Crystal record: Ba4SeSH4 (Cmmm)

Ba4SeSH4 was built from Ba2TeH2 (I4/mmm; itself a constructed crystal) by replacing Te by Se, then replacing 50% of the Se by S in an ordered pattern.

How was it computed?
HSE06: hybrid DFT (our DFT code), gave the structure
r2SCAN: meta-GGA DFT (our DFT code), relaxed for itself
PET-OMat-S+D3(BJ): machine-learned potential, relaxed for itself

Computing times, on virtual CPUs of a shared AMD EPYC server
Method | k-points | One run
HSE06 (our DFT code) | 5×5×5 | 44 s on 4 CPUs
r2SCAN (our DFT code) | 5×5×5 | 52 s on 1 CPU
MS2 (GPAW) | 5×5×5 | not given
B1WC (VASP) | 3×3×3 | not given
PET-OMat-S+D3(BJ) | n/a | under 1 s on 1 CPU
One run is the wall time to compute the 10-atom cell from scratch, at fixed geometry with those k-points, plus any analysis of its bands, orbitals and charges, which differs between methods. Semilocal runs correct the energies, forces and stresses of B1WC (VASP) for a coarse k-mesh, and a single run's time leaves them out.

The formation energy's elemental references include the S8 molecule.

Where are the atoms?
The crystal is orthorhombic (Cmmm). Its primitive cell in POSCAR format:
Ba4SeSH4
1.0
-4.1316 0 4.1312
4.1318 0 4.1322
2.0658 6.8958 -2.0656
H S Se Ba
4 1 1 4
Direct
0 0.2498 0.5
0.5 0.7502 0.5
0.5 0.2498 0.5
0 0.7502 0.5
0 0 0
0.5 0.5 0
0.3675 0 0.7351
0.8674 0.5 0.7348
0.1326 0.5 0.2652
0.6325 0 0.2649

Ba has 4 H at 2.63, 2 S at 3.45 and 2 Se at 3.45 Å.

What does the calculation predict?
Property | HSE06 | r2SCAN | PET-OMat-S+D3(BJ)
Band gap (eV) | 3.12 | 2.61 | n/a
Formation energy (eV/atom) | −1.210 | −1.293 | −1.156
Volume per atom (Å³) | 23.54 | 23.65 | 23.21
Bulk modulus (GPa) | n/a | n/a | 36
Harmonic-mean electron mass (m_e) | n/a | 0.519 | n/a
Shear modulus (GPa) | n/a | n/a | 16

The cohesive energies that follow leave out zero-point motion and spin-orbit coupling. Auxiliary-field quantum Monte Carlo (AFQMC, in our DFT code with VASP) gives a cohesive energy of 3.51 ± 0.07 eV/atom at the HSE06 geometry, while PBEsol gives 3.53, r2SCAN gives 3.58, Hartree-Fock gives 2.54 and the RPA on Hartree-Fock's orbitals gives 3.36.

What is known of its stability?
At 0 K, HSE06 finds no imaginary vibration at the zone centre. Its HSE06 energy of mixing from Ba2SeH2 and Ba2SH2 in the I4/mmm structure is +4 meV/atom.